Relaxed surfaces of CsNi12LiSb2O18 (P1)

Miller indices refer to the conventional cell with roughly a = 5.2 Å, b = 5.2 Å, c = 16.9 Å, alpha = 87.1°, beta = 87.1°, gamma = 120.0°. A slab's termination, or an adsorbate's site, needn't be the most stable one. Unless it was free, the lattice is the bulk crystal's, which may come from another functional.

A (203) slab (5 Cs, 5 Li, 60 Ni, 90 O and 10 Sb atoms, net moment 21.5 μB), relaxed in r2SCAN+U with the first 82 atoms held:
170
Lattice="5.2085 0 0 0.871 35.1684 0 0 0 29.8823" pbc="T T F"
O 3.452 1.111 12.407
O 5.229 11.361 12.387
O 0.871 16.223 12.431
O 4.341 6.001 12.5
O 1.656 21.268 12.456
Ni 5.2 0.068 12.788
Ni 0.874 5.048 12.776
Ni 2.606 15.144 12.767
Ni 3.468 20.072 12.795
Ni 5.215 30.1 12.802
O 4.454 13.924 13.148
O 1.746 29.158 13.073
O 2.621 3.92 13.229
O 5.185 18.92 13.207
O 0.847 23.816 13.169
O 2.608 33.996 13.162
Li 4.333 2.705 13.524
Ni 1.728 17.868 13.48
Ni 2.604 22.901 13.476
Ni 4.343 32.953 13.487
Sb 0.87 12.625 13.556
O 4.415 21.661 13.74
O 2.588 11.807 13.818
O 0.908 1.571 13.878
O 1.769 6.461 13.903
O 3.47 16.635 13.879
Cs 5.207 26.622 13.889
O 0.816 31.761 13.96
Ni 2.616 0.512 14.211
Sb 3.476 5.6 14.173
Ni 5.21 15.595 14.204
Ni 0.878 20.523 14.237
Ni 2.606 30.516 14.248
O 1.68 14.344 14.495
O 4.358 29.618 14.542
O 5.123 4.357 14.611
O 2.581 19.368 14.562
O 5.208 34.48 14.585
O 3.47 24.258 14.654
Ni 4.329 18.325 14.942
Ni 5.212 23.306 14.931
Ni 1.735 33.401 14.922
Ni 1.726 3.161 14.95
Ni 3.472 13.188 14.957
O 5.213 12.246 15.228
O 4.314 6.905 15.324
O 0.866 17.085 15.317
O 3.583 32.181 15.303
O 3.443 2.009 15.362
O 1.75 22.178 15.383
Ni 5.194 0.956 15.635
Ni 0.862 5.99 15.63
Ni 2.601 16.042 15.642
Li 3.462 20.962 15.679
Sb 5.208 30.882 15.711
O 2.673 4.75 15.894
Cs 3.464 9.71 16.043
O 5.245 19.828 16.033
O 1.717 30.065 15.973
O 2.599 34.892 16.034
O 4.282 14.85 16.115
O 0.898 24.718 16.057
Sb 2.605 23.857 16.328
Ni 4.344 3.612 16.392
Ni 0.864 13.605 16.403
Ni 1.745 18.769 16.366
Ni 4.339 33.852 16.358
O 0.809 32.601 16.649
O 0.839 2.457 16.717
O 2.616 12.706 16.697
O 3.466 17.569 16.74
O 1.727 7.347 16.809
O 4.252 22.614 16.766
Ni 2.587 1.414 17.097
Ni 3.47 6.394 17.086
Ni 5.201 16.49 17.077
Ni 0.854 21.418 17.105
Ni 2.601 31.446 17.112
O 4.341 30.504 17.383
O 4.332 0.174 17.472
O 1.841 15.27 17.458
O 3.442 25.162 17.479
O 1.873 4.398 8.122
Ni 3.532 3.669 8.611
O 5.462 32.703 9.02
O 5.15 2.563 9.096
Ni 1.821 31.758 9.333
Li 1.825 1.362 9.467
O 4.427 5.127 9.556
O 3.575 0.388 9.785
Sb 0.918 4.229 9.764
O 3.44 30.473 9.758
Ni 5.148 29.39 10.016
Ni 5.985 34.316 9.977
Cs 2.254 25.531 10.184
O 1.554 28.371 10.172
O 2.557 2.997 10.344
O 1.053 22.894 10.345
O 2.602 33.179 10.421
Ni 4.349 32.145 10.547
Ni 4.364 1.831 10.702
Ni 2.666 21.956 10.778
O 1.713 5.513 11.001
O 0.957 30.85 11.042
O 0.855 0.679 11.057
O 4.301 20.93 11.138
O 3.727 15.693 11.184
Ni 3.499 4.651 11.298
Sb 2.563 29.547 11.333
Ni 3.469 34.765 11.325
Ni 5.318 14.752 11.461
O 5.264 3.377 11.598
Li 0.99 19.493 11.606
O 4.264 28.655 11.609
Cs 0.793 8.345 11.692
O 3.562 23.45 11.733
O 5.232 33.582 11.792
O 1.753 13.499 11.935
O 2.655 18.562 11.888
Sb 5.25 22.483 11.938
Ni 1.746 2.271 12.098
Ni 4.181 17.341 12.057
Ni 1.751 32.505 12.094
Ni 3.518 12.357 12.209
O 3.42 31.227 12.413
O 5.239 5.268 17.512
Li 1.728 4.068 17.62
O 2.553 20.253 17.613
Ni 5.147 24.226 17.642
Ni 4.305 19.166 17.714
Ni 1.72 34.251 17.772
Sb 3.431 13.94 17.959
O 1.765 22.983 17.983
O 1.008 17.945 18.147
Cs 2.641 28.138 18.088
O 3.484 2.904 18.164
O 5.16 13.14 18.172
O 3.377 33.082 18.228
O 4.409 7.81 18.264
Ni 2.66 16.825 18.416
Ni 3.433 21.805 18.394
Ni 5.195 1.794 18.466
Sb 0.922 6.987 18.545
Ni 5.13 31.857 18.593
O 4.303 15.678 18.697
O 5.019 20.699 18.767
O 1.727 0.661 18.857
O 2.56 5.64 18.907
O 1.704 30.986 18.887
Ni 1.394 19.582 19.04
Ni 4.317 4.483 19.198
Ni 0.81 14.554 19.158
Ni 4.31 34.697 19.218
O 2.454 13.786 19.6
O 0.866 33.523 19.565
O 0.784 3.286 19.748
Ni 2.554 2.237 19.841
O 1.893 8.108 19.758
Ni 3.533 7.211 19.874
O 5.272 6.001 20.131
Sb 2.47 32.254 20.145
O 4.413 1.039 20.248
O 4.192 31.415 20.349
Ni 1.703 4.844 20.504
Ni 0.886 0.041 20.59
O 3.364 33.954 20.844
O 3.312 3.726 20.888
Ni 4.855 2.642 21.201
Ni 5.064 32.859 21.311
O 1.487 32.061 21.77

A (101) slab (3 Cs, 3 Li, 36 Ni, 54 O and 6 Sb atoms, net moment 12 μB), relaxed in r2SCAN+U with the first 37 atoms held:
102
Lattice="5.2085 0 0 1.7422 17.048 0 0 0 29.5249" pbc="T T F"
O 3.479 15.839 12.444
Ni 5.214 14.763 12.635
O 4.341 5.989 12.694
Ni 0.874 5.01 12.848
O 1.687 13.52 12.954
Ni 3.477 12.249 13.082
O 2.621 3.834 13.154
Li 4.333 2.591 13.293
O 5.229 11.321 13.26
O 0.908 1.421 13.501
Ni 2.616 0.328 13.698
O 6.08 16.139 13.918
O 1.769 6.269 14.144
Ni 2.606 15.026 14.115
Sb 3.476 5.381 14.303
O 4.454 13.767 14.339
O 5.123 4.092 14.581
Sb 6.079 12.427 14.579
O 2.588 11.583 14.736
Ni 1.726 2.863 14.766
O 3.443 1.668 15.029
Ni 5.194 0.589 15.166
O 3.47 16.364 15.407
O 4.314 6.53 15.61
Ni 5.21 15.291 15.597
O 1.68 14.014 15.727
Ni 0.862 5.583 15.798
O 2.673 4.32 15.903
Ni 3.472 12.809 16.04
O 5.213 11.84 16.19
Ni 4.344 3.128 16.253
O 0.839 1.941 16.43
Ni 2.587 0.858 16.675
Cs 3.464 9.222 16.678
O 6.074 16.629 16.89
O 1.727 6.78 17.139
Ni 2.601 15.553 17.08
O 1.988 5.034 8.169
Ni 2.762 14.085 8.393
Ni 3.625 4.222 8.529
O 2.457 10.779 8.592
O 4.351 12.888 8.593
Ni 6.013 11.656 8.652
O 5.257 3.074 8.807
Li 1.868 1.831 9.069
O 3.558 0.611 9.217
Ni 6.868 16.671 9.446
O 3.355 15.426 9.563
Sb 0.99 4.589 9.743
O 4.501 5.523 9.673
O 1.761 13.103 9.791
Ni 5.151 14.299 9.772
Sb 3.41 11.652 9.988
O 2.625 3.268 10.155
O 5.137 10.827 10.173
Ni 4.387 2.112 10.334
O 0.886 0.888 10.607
Ni 4.34 16.88 10.752
O 6.073 15.567 10.982
O 1.784 5.687 11.141
Ni 2.587 14.504 11.221
Ni 3.558 4.802 11.328
O 4.263 13.228 11.292
O 5.342 3.556 11.482
O 2.575 11.116 11.638
Ni 6.016 12.012 11.58
Ni 1.781 2.388 11.846
Cs 0.858 8.326 11.907
O 3.467 1.156 12.034
Ni 5.205 0.106 12.278
Ni 3.511 5.828 17.282
O 4.26 14.272 17.358
Li 1.738 3.311 17.64
O 5.244 4.689 17.576
Ni 6.014 13.043 17.554
O 2.578 12.135 17.759
O 3.481 2.226 17.893
Ni 5.177 1.092 18.097
O 3.45 16.917 18.305
Ni 5.168 15.818 18.558
O 4.475 7.145 18.682
Sb 0.95 6.173 18.811
O 1.785 14.588 18.794
O 2.583 4.88 19.014
Ni 4.338 3.631 19.15
Sb 3.373 13.267 19.132
O 5.08 12.342 19.246
O 0.804 2.487 19.397
O 4.323 0.144 19.689
Ni 2.532 1.287 19.671
Ni 2.609 16.173 20.029
Ni 3.577 6.239 20.146
O 1.949 7.242 20.104
O 4.293 14.771 20.077
O 5.307 5.081 20.282
Cs 1.175 9.977 20.366
Ni 5.968 13.705 20.364
Ni 1.773 3.778 20.486
O 3.414 2.753 20.72
O 2.368 12.714 20.678
Ni 5.019 1.55 20.909
O 1.401 0.535 21.166

A (100) slab (3 Cs, 3 Li, 36 Ni, 54 O and 6 Sb atoms, net moment 13.9 μB), relaxed in r2SCAN+U with the first 34 atoms held:
102
Lattice="5.2085 0 0 -0.853 16.8543 0 0 0 29.3797" pbc="T T F"
O -0.007 10.921 12.686
Sb 3.484 11.776 12.758
O 1.859 13.132 12.879
Ni 0.011 14.405 12.995
O 3.484 15.531 13.099
Ni 1.763 16.783 13.213
O 0.908 1.034 13.312
Li 4.333 2.217 13.42
O 2.621 3.453 13.613
Ni 0.874 4.668 13.628
O 4.341 5.654 13.738
Cs 0.869 8.131 13.937
O 2.617 10.786 14.157
Ni 0.877 11.759 14.268
O 4.293 13.004 14.284
Ni 2.615 14.271 14.495
O 0.875 15.356 14.594
Ni 4.341 16.647 14.699
O 3.443 0.87 14.85
Ni 1.726 2.091 14.912
O -0.086 3.326 15.057
Sb 3.476 4.642 15.13
O 1.769 5.541 15.21
O 0.021 10.647 15.69
Ni 3.477 11.589 15.763
O 1.687 12.849 15.975
Ni 0.005 14.132 15.995
O 3.479 15.22 16.095
Ni 1.734 16.508 16.225
O 0.839 0.763 16.273
Ni 4.344 1.955 16.417
O 2.673 3.197 16.393
Ni 0.862 4.443 16.625
O 4.314 5.406 16.693
Sb 0.788 12.122 8.093
O 2.444 11.17 8.228
O 4.041 13.705 8.608
Ni 2.47 14.832 8.697
O 0.836 15.973 8.787
Ni 0.05 0.244 8.953
O 3.685 1.404 9.05
O 1.935 5.893 9.101
Li 1.958 2.448 9.171
O -0.007 3.791 9.238
Ni 3.571 4.937 9.236
Cs 3.223 8.63 9.578
O -0.097 11.186 9.555
Ni 3.372 12.158 9.64
O 1.529 13.364 9.718
Ni -0.077 14.625 9.979
O 3.452 15.796 10.202
Ni 2.625 0.173 10.256
O 0.914 1.298 10.415
Ni 4.421 2.476 10.472
Sb 0.954 5.034 10.521
O 2.593 3.696 10.558
O 4.468 5.985 10.63
O 2.608 11.063 11.195
Ni 0.822 11.957 11.18
O 4.275 13.257 11.522
Ni 2.592 14.506 11.542
O 0.886 15.629 11.642
Ni 0.013 0.039 11.783
O 3.517 1.233 11.821
O 0.095 3.612 11.882
Ni 1.788 2.37 11.975
Ni 3.527 4.87 12.11
O 1.746 5.783 12.131
O 2.543 10.487 17.263
Sb 0.829 11.38 17.307
O 4.409 12.698 17.316
Ni 2.553 14.033 17.446
O 0.817 15.148 17.545
Ni 4.335 16.365 17.665
O 3.505 0.642 17.767
Li 1.747 1.825 17.802
O 0.075 3.077 18.081
Ni 3.558 4.254 18.136
O 1.802 5.215 18.262
Cs 3.523 7.685 18.497
O 1.669 12.694 18.629
Ni 3.388 11.508 18.734
O -0.037 10.501 18.838
Ni -0.116 13.868 18.977
O 3.384 14.99 19.059
Ni 1.703 16.186 19.187
O 0.836 0.464 19.323
Ni 4.386 1.678 19.358
O 2.637 2.887 19.543
Sb 1.003 4.231 19.729
O 4.5 5.137 19.765
O 4.033 12.627 20.182
Ni 2.279 13.532 20.443
O 0.742 14.882 20.421
Ni 4.273 16.027 20.517
O 3.486 0.386 20.633
Ni 0.201 11.45 20.614
Ni 1.833 1.483 20.69
O 0.153 2.745 20.807
Ni 3.616 3.957 21.023
O 1.987 4.873 21.247
O 1.708 11.955 21.358

A (010) slab (3 Cs, 3 Li, 36 Ni, 54 O and 6 Sb atoms, net moment 12 μB), relaxed in r2SCAN+U with the first 36 atoms held:
102
Lattice="5.2167 0 0 0.8973 16.852 0 0 0 29.586" pbc="T T F"
Cs 1.746 8.719 12.416
Ni 1.741 5.09 12.749
O 3.483 6.067 12.68
Ni 3.48 2.581 12.973
O 5.162 3.863 12.954
O 1.741 1.494 13.069
Ni 5.211 0.204 13.199
O 4.353 15.947 13.249
Ni 2.631 14.756 13.383
Ni 4.356 12.268 13.607
O 0.956 13.528 13.559
O 2.596 11.309 13.722
O 0.85 6.2 14.15
Sb 4.35 5.345 14.234
O 2.721 3.989 14.356
Ni 0.869 2.713 14.47
O 4.348 1.589 14.57
Ni 2.625 0.337 14.682
O 1.814 16.108 14.779
Li 5.246 14.9 14.883
O 3.347 13.66 14.996
Sb 1.742 12.34 15.114
O 5.246 11.463 15.2
O 3.495 6.332 15.641
Ni 1.741 5.392 15.737
O 5.163 4.114 15.756
Ni 3.478 2.849 15.965
O 1.741 1.761 16.065
Ni 5.21 0.47 16.165
O 4.353 16.221 16.314
O 0.958 13.782 16.439
Ni 2.627 15.025 16.394
Ni 4.356 12.585 16.604
O 2.61 11.573 16.659
Cs 4.353 9.122 16.906
O 0.874 6.469 17.17
O 0.517 5.428 8.03
Ni 4.112 4.535 8.318
O 2.383 3.386 8.584
Ni 0.687 2.093 8.658
O 4.247 1.05 8.766
O 1.788 15.59 8.917
Ni 3.443 16.631 8.908
O 5.602 11.087 9.118
Ni 5.398 14.456 9.088
Ni 1.987 12.069 9.207
O 3.725 13.205 9.208
Sb 1.53 4.938 9.561
O 3.274 5.748 9.572
O 5.172 3.519 9.89
Ni 3.379 2.325 10.024
O 1.691 1.172 10.129
Ni 6.1 16.81 10.227
O 4.418 15.69 10.348
Li 2.723 14.49 10.38
Sb 4.557 11.918 10.487
O 0.916 13.329 10.55
O 2.825 11.074 10.653
O 0.794 5.848 11.1
Ni 4.217 4.979 11.196
O 2.511 3.693 11.375
Ni 0.833 2.481 11.517
O 4.337 1.341 11.645
Ni 2.589 0.081 11.724
O 1.753 15.824 11.881
O 3.625 13.39 12.042
Ni 5.263 14.613 11.961
O 5.322 11.225 12.131
Ni 1.875 12.202 12.087
Ni 4.285 5.533 17.238
Ni 0.831 3.009 17.383
O 2.493 4.304 17.435
O 4.331 1.895 17.526
Ni 2.593 0.624 17.613
O 1.764 16.355 17.712
Ni 5.284 15.156 17.788
Ni 1.87 12.693 18.109
O 3.656 13.9 18.05
O 5.321 11.735 18.315
O 3.327 6.657 18.736
O 5.206 4.369 18.837
Sb 1.616 5.742 18.809
Ni 3.397 3.137 18.927
O 1.704 2.003 19.027
Ni 5.212 0.782 19.126
O 4.426 16.511 19.216
O 0.926 14.15 19.448
Li 2.72 15.349 19.36
Sb 4.538 12.835 19.715
O 2.838 11.902 19.812
Ni 4.19 5.633 20.138
O 2.443 4.491 20.162
O 0.591 6.636 20.187
Ni 0.703 3.151 20.293
O 4.27 2.123 20.395
Cs 1.291 9.559 20.394
Ni 2.551 0.835 20.454
Ni 5.404 15.548 20.667
O 1.793 16.673 20.655
O 3.724 14.29 20.812
Ni 1.979 13.223 20.969
O 5.593 12.209 21.228

A (1-12) slab (3 Cs, 3 Li, 36 Ni, 54 O and 6 Sb atoms, net moment 12 μB), relaxed in r2SCAN+U with the first 44 atoms held:
102
Lattice="5.2076 0 0 1.7356 19.0492 0 0 0 29.9183" pbc="T T F"
O 2.481 6.73 12.528
Ni 3.45 16.187 12.569
Ni 0.851 0.044 12.703
O 1.718 9.389 12.788
Ni 5.206 2.795 12.948
O 5.208 15.349 13.004
Ni 4.329 5.604 13.133
Ni 3.459 8.536 13.268
O 1.75 1.813 13.415
O 4.251 18.069 13.407
O 0.856 4.608 13.669
O 5.25 7.398 13.771
Ni 6.059 16.942 13.875
Ni 3.466 0.761 14.04
O 4.307 10.118 14.144
Ni 2.576 3.501 14.263
O 2.594 16.064 14.38
Ni 1.72 6.316 14.46
Ni 0.851 9.277 14.578
O 1.804 18.703 14.594
O 4.285 2.524 14.789
O 3.456 5.353 14.975
Li 0.852 1.474 15.348
O 2.641 8.2 15.267
Sb 3.446 17.558 15.257
O 1.735 10.825 15.464
Cs 6.05 13.878 15.518
Ni 5.201 4.206 15.577
O 5.153 16.756 15.67
Ni 4.323 7.027 15.789
O 2.572 0.334 15.871
Sb 3.453 10.065 15.863
O 1.741 3.252 16.148
O 0.853 6.065 16.303
O 5.077 8.865 16.507
Ni 6.046 18.322 16.548
Ni 3.446 2.179 16.682
O 4.314 11.524 16.767
Ni 2.594 4.93 16.927
O 2.596 17.485 16.983
Ni 1.717 7.739 17.112
Ni 6.054 10.671 17.247
O 5.111 1.155 17.386
O 4.345 3.949 17.394
O 3.812 18.229 8.395
Ni 5.351 17.266 8.9
Ni 2.793 0.765 9.134
O 1.72 16.078 9.486
O 6.188 18.879 9.634
O 3.578 2.52 9.831
Ni 3.419 15.053 9.933
Ni 2.677 17.833 9.999
O 1.837 7.847 10.15
O 5.032 14.07 10.28
Ni 5.202 1.468 10.389
Ni 4.362 4.081 10.551
Ni 3.471 7.137 10.715
O 4.43 16.658 10.657
O 1.699 0.515 10.853
O 0.832 3.293 11.119
Sb 6.027 15.451 11.212
O 5.117 6.079 11.304
Li 5.281 18.456 11.443
O 4.374 8.691 11.451
Ni 2.6 2.153 11.59
Cs 3.674 11.822 11.607
O 2.513 14.583 11.616
Ni 1.645 4.897 11.837
Sb 0.891 7.909 11.804
O 1.728 17.245 11.956
O 4.352 1.142 12.238
O 3.405 4.012 12.321
O 3.502 6.691 17.67
O 2.625 9.505 17.726
Ni 1.671 0.03 17.855
Ni 0.851 2.87 18.03
Ni 5.286 5.605 18.144
O 1.619 12.189 18.311
Ni 4.328 8.396 18.436
O 5.16 18.239 18.382
O 2.607 1.831 18.554
Ni 3.429 11.427 18.579
O 1.787 4.738 18.773
O 0.852 7.393 18.882
Li 3.495 3.429 19.135
O 5.216 10.144 19.212
Sb 4.248 0.672 19.334
Ni 2.503 6.415 19.439
Cs 3.312 16.005 19.5
Ni 1.71 9.09 19.609
O 4.352 12.89 19.625
O 2.478 18.866 19.696
O 5.183 2.423 19.771
Sb 6.043 12.054 20.108
O 3.305 8.077 20.174
Ni 1.623 1.416 20.388
O 2.485 10.767 20.418
Ni 4.138 9.706 20.888
O 3.261 0.719 20.974
O 1.799 13.358 21.106
Ni 3.422 12.407 21.301
O 4.997 11.255 21.641
